Relaxed point defects in BaZrO3 (Pm-3m)

Each is one defect in a periodic cell, named by the atoms that it adds and removes. Nearby atoms may have rearranged, and its site needn't be the most stable one. Unless it was free, the lattice is the bulk crystal's, which may come from another functional.

One O vacancy (Ba12O35Zr12), loosely relaxed in r2SCAN:
59
Lattice="4.2051 8.4102 4.2051 4.2051 4.2051 -8.4102 -4.2051 8.4102 -4.2051" pbc="T T T"
Zr 2.101 10.516 -10.512
O 2.076 12.624 -10.505
Zr 2.1 14.719 -10.508
Ba 4.21 4.216 -8.401
O 2.115 6.304 -8.401
Ba 4.208 8.399 -8.398
O -2.087 10.512 -8.407
O 2.103 10.512 -8.411
Ba 0.002 12.628 -8.421
Ba 4.208 12.607 -8.403
O 2.093 14.721 -8.42
Ba 4.204 16.827 -8.396
O 2.133 4.214 -6.312
O 0.002 6.319 -6.281
Zr 2.098 6.306 -6.312
O 2.133 8.402 -6.315
O 6.28 8.4 -6.303
Zr -2.106 10.511 -6.303
O -0.002 10.489 -6.273
Zr 2.105 10.51 -6.31
O 4.205 10.53 -6.309
O 2.101 12.614 -6.305
O 0.006 14.717 -6.29
Zr 2.1 14.719 -6.306
O 4.205 14.718 -6.307
O 2.106 16.822 -6.303
O 4.205 18.906 -6.304
Ba 0.006 4.203 -4.204
O 2.133 6.31 -4.212
Ba -0.002 8.404 -4.212
Ba 4.205 8.398 -4.215
O -2.13 10.51 -4.198
O 2.119 10.517 -4.205
O 6.308 10.513 -4.205
Ba -0.008 12.622 -4.213
Ba 4.206 12.612 -4.214
O 2.117 14.713 -4.206
Ba 4.201 16.822 -4.206
O -2.1 4.206 -2.104
O 2.102 4.205 -2.103
O 0.003 6.331 -2.138
Zr 2.107 6.308 -2.106
O 2.112 8.413 -2.098
O -0.006 10.5 -2.131
Zr 2.108 10.514 -2.104
O 4.208 10.531 -2.079
Zr 6.309 10.516 -2.101
O 2.099 12.615 -2.103
O -0.003 14.699 -2.126
Zr 2.099 14.717 -2.102
O 2.089 16.818 -2.109
O 2.087 6.31 -0.003
Ba 4.205 8.41 -0.001
O 2.085 10.517 0
O 2.083 14.712 0
Zr 2.101 6.304 2.101
O 2.1 8.408 2.099
Zr 2.105 10.51 2.101
O 4.199 10.515 2.084
